Relaxed structures from a DFT study of interstitial H at the 1/2⟨110⟩ edge dislocation in Ir (Fm-3m)

They can include metastable forms and reference structures, such as a clean host or a free molecule. Learned potentials proposed many of the starting structures, and made any amorphous part.

The defect in the dipole's cell (HIr744), relaxed in PBEsol with the first 502 atoms held:
745
Lattice="42.242 0 0 0.0701 26.5451 2.3458 0 0 9.383" pbc="T T T"
Ir 2.668 1.22 0.73
Ir 16.853 1.278 0.72
Ir 5.489 1.352 0.706
Ir 8.315 1.439 0.677
Ir 11.181 1.449 0.669
Ir 14.026 1.4 0.69
Ir 28.224 7.383 0.734
Ir 30.926 7.353 0.733
Ir 33.63 7.372 0.733
Ir 36.332 7.435 0.734
Ir 25.526 7.457 0.736
Ir 39.026 7.532 0.736
Ir 22.84 7.565 0.741
Ir 41.702 7.654 0.747
Ir 39.303 0.955 0.769
Ir 42.103 1.085 0.75
Ir 20.177 7.7 0.76
Ir 2.107 7.796 0.775
Ir 17.555 7.863 0.803
Ir 4.707 7.96 0.83
Ir 7.276 8.044 0.896
Ir 9.841 8.022 0.949
Ir 12.414 8.031 0.931
Ir 14.977 8.009 0.867
Ir 6.8 3.602 1.431
Ir 9.733 3.622 1.377
Ir 12.665 3.618 1.392
Ir 37.836 3.08 1.538
Ir 21.181 3.238 1.515
Ir 40.616 3.198 1.523
Ir 1.162 3.329 1.503
Ir 18.383 3.382 1.49
Ir 3.962 3.468 1.474
Ir 15.565 3.534 1.456
Ir 26.924 9.634 1.507
Ir 29.598 9.582 1.502
Ir 32.273 9.576 1.502
Ir 34.949 9.616 1.505
Ir 24.257 9.728 1.515
Ir 37.622 9.698 1.511
Ir 40.283 9.813 1.522
Ir 0.686 9.95 1.541
Ir 21.604 9.854 1.529
Ir 40.096 16.521 1.542
Ir 35.063 2.984 1.55
Ir 18.97 10.005 1.554
Ir 3.313 10.1 1.57
Ir 5.931 10.223 1.606
Ir 13.737 10.248 1.623
Ir 16.351 10.158 1.589
Ir 8.541 10.271 1.633
Ir 11.137 10.272 1.638
Ir 0.492 16.664 1.564
Ir 3.149 16.787 1.577
Ir 16.514 16.827 1.579
Ir 5.818 16.881 1.584
Ir 8.494 16.936 1.588
Ir 11.169 16.945 1.59
Ir 13.844 16.908 1.586
Ir 8.284 5.759 2.011
Ir 11.192 5.761 1.983
Ir 14.15 5.728 2.069
Ir 17.116 5.632 2.23
Ir 5.264 5.703 2.182
Ir 30.916 5.138 2.314
Ir 25.435 5.249 2.306
Ir 33.652 5.159 2.313
Ir 36.393 5.227 2.308
Ir 39.138 5.327 2.3
Ir 22.684 5.359 2.296
Ir 41.892 5.447 2.288
Ir 19.923 5.49 2.277
Ir 2.424 5.579 2.26
Ir 36.253 11.873 2.282
Ir 38.904 11.98 2.296
Ir 41.544 12.115 2.315
Ir 20.355 12.164 2.323
Ir 1.937 12.261 2.339
Ir 38.68 18.671 2.3
Ir 41.312 18.822 2.337
Ir 40.864 25.39 2.347
Ir 1.424 25.523 2.329
Ir 4.221 25.648 2.309
Ir 7.017 25.749 2.291
Ir 15.44 25.696 2.301
Ir 9.823 25.798 2.282
Ir 12.638 25.779 2.285
Ir 17.726 12.317 2.352
Ir 4.569 12.395 2.368
Ir 15.094 12.433 2.383
Ir 7.204 12.476 2.398
Ir 9.835 12.503 2.415
Ir 12.462 12.49 2.409
Ir 1.739 18.95 2.353
Ir 4.428 19.056 2.357
Ir 7.128 19.131 2.358
Ir 15.235 19.091 2.356
Ir 9.832 19.166 2.358
Ir 12.534 19.152 2.358
Ir 38.052 25.254 2.368
Ir 6.901 1.404 3.036
Ir 12.611 1.437 3.022
Ir 9.741 1.451 3.015
Ir 37.904 0.892 3.124
Ir 40.702 1.019 3.105
Ir 1.263 1.153 3.086
Ir 18.266 1.205 3.077
Ir 4.078 1.289 3.065
Ir 15.44 1.345 3.052
Ir 26.874 7.415 3.08
Ir 29.575 7.362 3.079
Ir 32.278 7.357 3.079
Ir 34.981 7.399 3.079
Ir 24.181 7.507 3.083
Ir 37.68 7.48 3.08
Ir 21.505 7.63 3.094
Ir 40.367 7.59 3.086
Ir 0.788 7.722 3.104
Ir 18.86 7.777 3.123
Ir 3.413 7.877 3.145
Ir 37.529 14.145 3.074
Ir 40.161 14.284 3.102
Ir 0.554 14.429 3.126
Ir 19.109 14.479 3.132
Ir 3.196 14.561 3.144
Ir 16.465 14.604 3.149
Ir 0.226 21.094 3.146
Ir 2.979 21.211 3.135
Ir 5.723 21.307 3.128
Ir 13.938 21.339 3.125
Ir 16.682 21.254 3.132
Ir 8.463 21.368 3.123
Ir 11.2 21.38 3.123
Ir 16.264 7.949 3.179
Ir 5.994 8.019 3.209
Ir 13.695 8.034 3.247
Ir 5.849 14.661 3.157
Ir 8.505 14.715 3.168
Ir 11.159 14.723 3.171
Ir 13.813 14.687 3.163
Ir 39.701 20.963 3.17
Ir 8.557 8.041 3.273
Ir 11.129 8.018 3.297
Ir 8.262 3.624 3.741
Ir 11.193 3.619 3.722
Ir 19.783 3.308 3.849
Ir 2.56 3.398 3.836
Ir 5.374 3.54 3.803
Ir 16.979 3.456 3.82
Ir 14.134 3.597 3.773
Ir 28.261 9.602 3.85
Ir 30.936 9.573 3.847
Ir 33.611 9.59 3.849
Ir 36.449 3.028 3.89
Ir 39.225 3.137 3.877
Ir 42.009 3.262 3.859
Ir 25.59 9.676 3.856
Ir 36.286 9.652 3.853
Ir 22.928 9.787 3.867
Ir 38.954 9.752 3.861
Ir 20.285 9.927 3.886
Ir 41.608 9.879 3.876
Ir 2.001 10.024 3.9
Ir 17.659 10.085 3.916
Ir 4.623 10.17 3.934
Ir 38.783 16.446 3.872
Ir 41.413 16.594 3.9
Ir 1.818 16.728 3.917
Ir 4.482 16.838 3.927
Ir 17.845 16.773 3.92
Ir 7.156 16.914 3.933
Ir 9.832 16.946 3.935
Ir 12.507 16.933 3.934
Ir 15.18 16.873 3.929
Ir 40.962 23.214 3.93
Ir 1.507 23.342 3.911
Ir 4.286 23.459 3.897
Ir 7.058 23.548 3.886
Ir 15.374 23.501 3.892
Ir 9.83 23.593 3.882
Ir 12.601 23.575 3.884
Ir 15.043 10.213 3.953
Ir 7.238 10.257 3.968
Ir 9.84 10.274 3.984
Ir 12.435 10.265 3.979
Ir 9.744 5.763 4.33
Ir 6.777 5.737 4.43
Ir 12.648 5.752 4.35
Ir 15.676 5.691 4.517
Ir 24.061 5.301 4.647
Ir 37.765 5.274 4.65
Ir 21.305 5.423 4.634
Ir 40.514 5.385 4.641
Ir 1.031 5.513 4.623
Ir 3.833 5.646 4.58
Ir 18.526 5.561 4.604
Ir 34.925 11.836 4.621
Ir 37.58 11.921 4.634
Ir 5.619 25.703 4.646
Ir 14.04 25.745 4.637
Ir 8.418 25.781 4.63
Ir 11.232 25.798 4.628
Ir 29.547 5.148 4.66
Ir 32.284 5.142 4.66
Ir 35.022 5.188 4.657
Ir 40.225 12.045 4.651
Ir 21.671 12.089 4.657
Ir 0.62 12.187 4.672
Ir 19.04 12.241 4.683
Ir 3.253 12.332 4.699
Ir 5.886 12.443 4.729
Ir 16.41 12.382 4.713
Ir 13.778 12.468 4.744
Ir 39.99 18.75 4.668
Ir 0.401 18.888 4.692
Ir 3.081 19.006 4.701
Ir 16.582 19.046 4.701
Ir 5.777 19.098 4.703
Ir 13.885 19.127 4.703
Ir 8.48 19.154 4.704
Ir 11.183 19.165 4.704
Ir 39.46 25.323 4.703
Ir 42.266 25.457 4.684
Ir 2.823 25.587 4.665
Ir 16.84 25.638 4.656
Ir 8.52 12.495 4.755
Ir 11.148 12.501 4.761
Ir 42.103 1.085 5.442
Ir 2.668 1.22 5.422
Ir 16.853 1.279 5.411
Ir 5.489 1.353 5.398
Ir 8.315 1.439 5.369
Ir 11.181 1.449 5.36
Ir 14.027 1.4 5.381
Ir 28.224 7.383 5.425
Ir 30.926 7.353 5.424
Ir 33.63 7.372 5.425
Ir 36.332 7.435 5.425
Ir 25.526 7.457 5.427
Ir 39.026 7.532 5.428
Ir 22.84 7.565 5.433
Ir 41.702 7.653 5.439
Ir 38.845 14.211 5.434
Ir 39.303 0.955 5.46
Ir 20.177 7.7 5.451
Ir 2.107 7.796 5.467
Ir 17.555 7.863 5.494
Ir 4.706 7.96 5.521
Ir 41.478 14.357 5.46
Ir 1.874 14.498 5.481
Ir 17.789 14.546 5.487
Ir 4.521 14.617 5.497
Ir 7.177 14.694 5.509
Ir 9.832 14.725 5.517
Ir 12.485 14.711 5.514
Ir 15.139 14.652 5.502
Ir 41.089 21.03 5.501
Ir 1.604 21.155 5.486
Ir 4.352 21.263 5.477
Ir 7.094 21.343 5.471
Ir 15.309 21.3 5.474
Ir 9.832 21.38 5.468
Ir 12.568 21.366 5.469
Ir 7.276 8.044 5.588
Ir 9.841 8.022 5.641
Ir 12.414 8.031 5.622
Ir 14.977 8.009 5.559
Ir 15.564 3.534 6.148
Ir 6.8 3.602 6.122
Ir 9.733 3.622 6.068
Ir 12.665 3.618 6.084
Ir 35.063 2.984 6.241
Ir 37.836 3.08 6.229
Ir 21.181 3.238 6.207
Ir 40.616 3.198 6.214
Ir 1.162 3.329 6.194
Ir 18.384 3.381 6.181
Ir 3.962 3.468 6.166
Ir 26.924 9.634 6.198
Ir 29.598 9.582 6.194
Ir 32.273 9.576 6.193
Ir 34.949 9.616 6.197
Ir 24.257 9.728 6.206
Ir 37.622 9.698 6.203
Ir 40.283 9.813 6.213
Ir 0.686 9.95 6.232
Ir 21.604 9.854 6.221
Ir 18.97 10.005 6.245
Ir 40.096 16.521 6.234
Ir 2.897 23.403 6.249
Ir 16.763 23.449 6.244
Ir 5.673 23.508 6.236
Ir 13.988 23.544 6.232
Ir 8.444 23.577 6.229
Ir 11.215 23.592 6.228
Ir 3.313 10.1 6.262
Ir 5.931 10.223 6.298
Ir 13.737 10.248 6.314
Ir 16.351 10.158 6.28
Ir 8.541 10.271 6.324
Ir 11.137 10.272 6.33
Ir 0.492 16.664 6.256
Ir 3.149 16.787 6.269
Ir 16.514 16.827 6.271
Ir 5.818 16.881 6.276
Ir 8.494 16.936 6.28
Ir 11.169 16.945 6.281
Ir 13.844 16.908 6.277
Ir 39.565 23.145 6.288
Ir 0.115 23.28 6.266
Ir 8.284 5.759 6.702
Ir 11.192 5.761 6.675
Ir 14.15 5.728 6.76
Ir 17.116 5.632 6.922
Ir 5.264 5.703 6.873
Ir 30.916 5.138 7.006
Ir 25.435 5.249 6.998
Ir 33.652 5.159 7.005
Ir 36.393 5.227 7
Ir 39.138 5.327 6.992
Ir 22.684 5.359 6.987
Ir 41.892 5.447 6.98
Ir 19.923 5.49 6.968
Ir 2.424 5.579 6.952
Ir 36.253 11.873 6.973
Ir 38.904 11.98 6.988
Ir 41.544 12.115 7.006
Ir 20.355 12.164 7.015
Ir 1.936 12.261 7.031
Ir 17.726 12.317 7.043
Ir 38.68 18.671 6.992
Ir 41.312 18.822 7.029
Ir 1.739 18.95 7.044
Ir 4.428 19.056 7.048
Ir 7.128 19.131 7.049
Ir 15.235 19.091 7.048
Ir 9.832 19.166 7.05
Ir 12.534 19.152 7.049
Ir 40.864 25.39 7.039
Ir 1.424 25.523 7.02
Ir 4.221 25.648 7.001
Ir 7.017 25.749 6.983
Ir 15.441 25.696 6.992
Ir 9.823 25.798 6.973
Ir 12.638 25.779 6.977
Ir 4.569 12.395 7.059
Ir 15.094 12.433 7.075
Ir 7.204 12.476 7.089
Ir 9.835 12.503 7.106
Ir 12.462 12.49 7.101
Ir 38.052 25.254 7.06
Ir 15.44 1.345 7.743
Ir 6.901 1.405 7.728
Ir 12.611 1.437 7.714
Ir 9.741 1.451 7.706
Ir 37.904 0.892 7.816
Ir 40.702 1.019 7.797
Ir 1.264 1.153 7.778
Ir 18.266 1.205 7.769
Ir 4.078 1.289 7.756
Ir 26.874 7.415 7.772
Ir 29.575 7.362 7.77
Ir 32.278 7.357 7.77
Ir 34.981 7.399 7.771
Ir 24.181 7.507 7.775
Ir 37.68 7.48 7.772
Ir 21.505 7.63 7.786
Ir 40.367 7.59 7.777
Ir 0.788 7.722 7.796
Ir 18.86 7.777 7.815
Ir 3.413 7.877 7.837
Ir 37.529 14.145 7.766
Ir 40.161 14.284 7.794
Ir 0.554 14.429 7.817
Ir 19.109 14.479 7.824
Ir 3.196 14.561 7.835
Ir 16.465 14.604 7.841
Ir 5.849 14.661 7.849
Ir 0.226 21.094 7.838
Ir 2.979 21.211 7.827
Ir 5.723 21.307 7.819
Ir 13.938 21.339 7.817
Ir 16.682 21.254 7.824
Ir 8.463 21.368 7.815
Ir 11.2 21.38 7.814
Ir 16.264 7.949 7.87
Ir 5.994 8.019 7.9
Ir 13.695 8.034 7.938
Ir 8.505 14.715 7.86
Ir 11.159 14.723 7.863
Ir 13.813 14.687 7.855
Ir 39.701 20.963 7.862
Ir 8.558 8.041 7.964
Ir 11.129 8.018 7.988
Ir 8.262 3.625 8.433
Ir 11.194 3.619 8.413
Ir 19.783 3.308 8.541
Ir 2.56 3.398 8.527
Ir 5.374 3.54 8.494
Ir 16.979 3.456 8.511
Ir 14.134 3.597 8.465
Ir 28.261 9.602 8.542
Ir 30.935 9.573 8.539
Ir 33.611 9.59 8.54
Ir 25.59 9.676 8.547
Ir 36.286 9.652 8.545
Ir 36.449 3.028 8.582
Ir 39.225 3.137 8.568
Ir 42.009 3.262 8.551
Ir 22.928 9.787 8.558
Ir 38.954 9.752 8.553
Ir 20.285 9.927 8.577
Ir 41.608 9.879 8.567
Ir 2.001 10.024 8.591
Ir 17.659 10.085 8.608
Ir 4.623 10.17 8.625
Ir 15.043 10.213 8.644
Ir 38.783 16.446 8.564
Ir 41.413 16.594 8.592
Ir 1.818 16.728 8.609
Ir 4.482 16.838 8.619
Ir 17.845 16.773 8.612
Ir 7.156 16.914 8.624
Ir 9.832 16.946 8.627
Ir 12.507 16.933 8.625
Ir 15.18 16.873 8.62
Ir 40.962 23.214 8.622
Ir 1.507 23.342 8.603
Ir 4.286 23.459 8.588
Ir 7.058 23.548 8.577
Ir 15.374 23.501 8.583
Ir 9.83 23.593 8.574
Ir 12.601 23.575 8.575
Ir 7.238 10.257 8.659
Ir 9.84 10.274 8.675
Ir 12.435 10.265 8.671
Ir 9.744 5.764 9.022
Ir 12.648 5.752 9.041
Ir 6.776 5.737 9.122
Ir 15.676 5.691 9.209
Ir 35.022 5.188 9.348
Ir 24.061 5.301 9.339
Ir 37.765 5.274 9.342
Ir 21.305 5.423 9.326
Ir 40.515 5.385 9.332
Ir 1.031 5.513 9.315
Ir 3.833 5.646 9.271
Ir 18.526 5.561 9.295
Ir 34.925 11.836 9.313
Ir 37.58 11.921 9.326
Ir 40.225 12.045 9.342
Ir 21.671 12.089 9.349
Ir 16.84 25.638 9.348
Ir 5.619 25.703 9.337
Ir 14.04 25.745 9.329
Ir 8.418 25.781 9.322
Ir 11.232 25.798 9.319
Ir 29.547 5.148 9.351
Ir 32.284 5.142 9.352
Ir 0.62 12.187 9.363
Ir 19.04 12.241 9.374
Ir 3.253 12.332 9.39
Ir 5.886 12.443 9.421
Ir 16.41 12.382 9.404
Ir 8.52 12.495 9.446
Ir 13.777 12.468 9.436
Ir 39.99 18.75 9.36
Ir 0.401 18.888 9.384
Ir 3.081 19.006 9.393
Ir 16.582 19.046 9.392
Ir 5.777 19.098 9.395
Ir 13.885 19.127 9.395
Ir 8.48 19.154 9.395
Ir 11.183 19.165 9.395
Ir 39.46 25.323 9.395
Ir 42.266 25.457 9.375
Ir 2.823 25.587 9.356
Ir 11.148 12.501 9.452
Ir 38.845 14.211 10.126
Ir 41.478 14.357 10.152
Ir 1.874 14.498 10.172
Ir 17.789 14.546 10.179
Ir 4.521 14.617 10.188
Ir 7.177 14.694 10.201
Ir 9.832 14.725 10.209
Ir 12.485 14.711 10.206
Ir 15.139 14.652 10.194
Ir 41.089 21.03 10.192
Ir 1.604 21.155 10.178
Ir 4.352 21.263 10.168
Ir 7.094 21.343 10.162
Ir 15.309 21.3 10.166
Ir 9.832 21.38 10.16
Ir 12.568 21.366 10.161
Ir 2.897 23.403 10.941
Ir 16.763 23.449 10.936
Ir 5.673 23.508 10.928
Ir 13.988 23.544 10.924
Ir 8.444 23.577 10.92
Ir 11.215 23.592 10.92
Ir 39.565 23.145 10.979
Ir 0.115 23.28 10.957
Ir 19.671 1.137 0.742
Ir 28.088 0.74 0.795
Ir 30.892 0.709 0.805
Ir 33.716 0.758 0.805
Ir 36.512 0.84 0.789
Ir 25.291 0.852 0.775
Ir 22.483 0.995 0.758
Ir 26.75 2.994 1.543
Ir 23.972 3.107 1.53
Ir 29.657 16.246 1.461
Ir 32.252 16.238 1.461
Ir 27.053 16.294 1.486
Ir 34.858 16.268 1.478
Ir 24.437 16.414 1.519
Ir 37.473 16.373 1.511
Ir 21.813 16.568 1.549
Ir 29.519 2.93 1.551
Ir 32.288 2.93 1.553
Ir 19.173 16.71 1.568
Ir 28.403 18.479 2.198
Ir 30.966 18.49 2.151
Ir 33.53 18.461 2.188
Ir 36.094 18.518 2.245
Ir 28.178 5.167 2.312
Ir 28.288 11.821 2.274
Ir 30.942 11.792 2.268
Ir 33.597 11.809 2.272
Ir 25.635 11.899 2.287
Ir 22.989 12.018 2.302
Ir 25.836 18.549 2.263
Ir 23.237 18.723 2.314
Ir 20.595 18.866 2.341
Ir 21.04 25.441 2.336
Ir 18.238 25.576 2.32
Ir 17.925 18.993 2.352
Ir 29.532 25.04 2.411
Ir 26.689 25.129 2.373
Ir 32.421 25.088 2.422
Ir 35.243 25.144 2.398
Ir 23.852 25.295 2.354
Ir 29.635 14.02 3.029
Ir 32.262 14.015 3.028
Ir 34.895 14.051 3.047
Ir 29.489 0.717 3.147
Ir 26.691 0.791 3.131
Ir 35.114 0.792 3.143
Ir 23.889 0.921 3.111
Ir 21.079 1.065 3.096
Ir 27.003 14.072 3.053
Ir 24.371 14.183 3.083
Ir 21.742 14.331 3.11
Ir 22.152 21.009 3.144
Ir 19.421 21.141 3.136
Ir 32.311 0.731 3.155
Ir 36.881 20.836 3.233
Ir 24.915 20.856 3.164
Ir 33.928 20.769 3.39
Ir 28.135 20.735 3.545
Ir 31.032 20.749 3.463
Ir 30.952 16.241 3.805
Ir 33.553 16.246 3.813
Ir 25.744 16.338 3.85
Ir 28.358 16.255 3.818
Ir 36.165 16.312 3.84
Ir 30.903 2.922 3.898
Ir 25.363 3.047 3.882
Ir 28.135 2.956 3.894
Ir 33.677 2.954 3.898
Ir 22.579 3.171 3.868
Ir 23.126 16.492 3.882
Ir 20.496 16.642 3.905
Ir 23.723 23.121 3.937
Ir 20.931 23.266 3.918
Ir 18.149 23.392 3.904
Ir 26.558 22.922 3.964
Ir 35.355 22.95 3.997
Ir 38.17 23.076 3.957
Ir 29.575 22.893 4.077
Ir 32.46 22.906 4.051
Ir 29.675 18.516 4.511
Ir 32.247 18.469 4.509
Ir 29.615 11.801 4.615
Ir 32.269 11.795 4.614
Ir 26.961 11.853 4.626
Ir 24.31 11.954 4.639
Ir 27.115 18.477 4.575
Ir 34.81 18.477 4.56
Ir 24.547 18.64 4.631
Ir 37.382 18.588 4.621
Ir 26.808 5.201 4.655
Ir 21.923 18.798 4.676
Ir 19.263 18.932 4.694
Ir 28.11 25.068 4.738
Ir 25.28 25.207 4.706
Ir 36.651 25.194 4.727
Ir 22.445 25.37 4.69
Ir 19.639 25.509 4.674
Ir 30.985 25.073 4.774
Ir 33.834 25.105 4.756
Ir 22.483 0.995 5.449
Ir 19.672 1.136 5.432
Ir 28.319 14.04 5.384
Ir 30.948 14.013 5.372
Ir 33.578 14.025 5.381
Ir 25.687 14.118 5.416
Ir 36.212 14.09 5.406
Ir 23.057 14.257 5.444
Ir 28.089 0.74 5.488
Ir 30.893 0.709 5.496
Ir 33.717 0.758 5.497
Ir 36.512 0.839 5.48
Ir 25.291 0.852 5.466
Ir 20.426 14.406 5.467
Ir 23.543 20.94 5.497
Ir 38.3 20.896 5.538
Ir 20.791 21.078 5.484
Ir 18.047 21.2 5.48
Ir 26.329 20.779 5.562
Ir 35.4 20.797 5.659
Ir 32.473 20.749 5.785
Ir 29.623 20.768 5.839
Ir 29.519 2.929 6.243
Ir 32.287 2.929 6.244
Ir 26.751 2.993 6.235
Ir 23.973 3.107 6.221
Ir 29.657 16.247 6.154
Ir 32.252 16.239 6.151
Ir 27.053 16.29 6.179
Ir 34.858 16.268 6.17
Ir 24.437 16.414 6.211
Ir 37.473 16.373 6.202
Ir 21.813 16.568 6.241
Ir 19.173 16.71 6.26
Ir 27.974 22.843 6.347
Ir 25.13 23.039 6.296
Ir 36.763 23.008 6.319
Ir 22.325 23.196 6.271
Ir 19.538 23.33 6.255
Ir 31.051 22.908 6.413
Ir 33.911 22.917 6.373
Ir 30.965 18.487 6.845
Ir 28.397 18.49 6.883
Ir 33.53 18.462 6.878
Ir 36.094 18.518 6.936
Ir 28.178 5.167 7.003
Ir 28.287 11.821 6.966
Ir 30.942 11.792 6.959
Ir 33.597 11.809 6.963
Ir 25.634 11.898 6.978
Ir 22.99 12.018 6.993
Ir 25.833 18.548 6.952
Ir 23.238 18.723 7.004
Ir 20.595 18.867 7.03
Ir 17.925 18.993 7.043
Ir 23.855 25.294 7.044
Ir 21.041 25.44 7.027
Ir 18.238 25.575 7.011
Ir 29.523 25.041 7.097
Ir 26.694 25.133 7.062
Ir 32.422 25.088 7.116
Ir 35.242 25.143 7.088
Ir 29.636 14.017 7.72
Ir 32.263 14.013 7.72
Ir 27.003 14.072 7.745
Ir 34.895 14.051 7.738
Ir 29.489 0.716 7.838
Ir 32.309 0.729 7.845
Ir 26.689 0.79 7.823
Ir 35.115 0.793 7.835
Ir 23.888 0.923 7.803
Ir 21.078 1.065 7.787
Ir 24.371 14.185 7.776
Ir 21.741 14.329 7.801
Ir 24.895 20.858 7.831
Ir 22.152 21.009 7.834
Ir 19.42 21.141 7.828
Ir 36.879 20.836 7.925
Ir 28.066 20.765 8.135
Ir 33.926 20.769 8.08
Ir 31.038 20.751 8.151
Ir 30.955 16.238 8.496
Ir 33.554 16.245 8.504
Ir 25.745 16.341 8.541
Ir 28.359 16.253 8.506
Ir 36.165 16.312 8.531
Ir 30.903 2.921 8.589
Ir 25.363 3.046 8.574
Ir 28.135 2.955 8.586
Ir 33.677 2.954 8.59
Ir 22.578 3.172 8.56
Ir 23.127 16.495 8.573
Ir 20.496 16.642 8.597
Ir 26.551 22.935 8.645
Ir 23.722 23.123 8.629
Ir 38.169 23.076 8.648
Ir 20.929 23.266 8.608
Ir 18.149 23.393 8.595
Ir 29.547 22.878 8.743
Ir 32.467 22.907 8.746
Ir 35.353 22.95 8.688
Ir 29.675 18.494 9.196
Ir 32.249 18.471 9.2
Ir 26.808 5.201 9.346
Ir 29.615 11.802 9.307
Ir 32.269 11.794 9.306
Ir 26.96 11.853 9.318
Ir 24.31 11.954 9.331
Ir 27.127 18.484 9.264
Ir 34.811 18.476 9.252
Ir 37.382 18.588 9.312
Ir 24.553 18.658 9.328
Ir 21.922 18.798 9.367
Ir 19.263 18.933 9.385
Ir 28.109 25.067 9.428
Ir 33.835 25.106 9.448
Ir 25.275 25.207 9.397
Ir 36.65 25.195 9.418
Ir 22.444 25.37 9.382
Ir 19.638 25.509 9.365
Ir 30.975 25.065 9.457
Ir 28.32 14.041 10.076
Ir 30.949 14.013 10.063
Ir 33.578 14.025 10.073
Ir 25.688 14.119 10.107
Ir 36.212 14.09 10.097
Ir 23.057 14.259 10.135
Ir 20.427 14.406 10.158
Ir 26.198 20.754 10.169
Ir 23.503 20.94 10.196
Ir 38.299 20.897 10.229
Ir 20.778 21.077 10.174
Ir 18.042 21.2 10.171
Ir 35.403 20.797 10.349
Ir 29.665 20.752 10.493
Ir 32.495 20.752 10.476
Ir 19.536 23.331 10.947
Ir 28 22.889 11.039
Ir 25.126 23.041 10.996
Ir 36.763 23.009 11.011
Ir 22.321 23.197 10.963
H 27.802 21.018 11.065
Ir 31.048 22.907 11.097
Ir 33.918 22.92 11.067
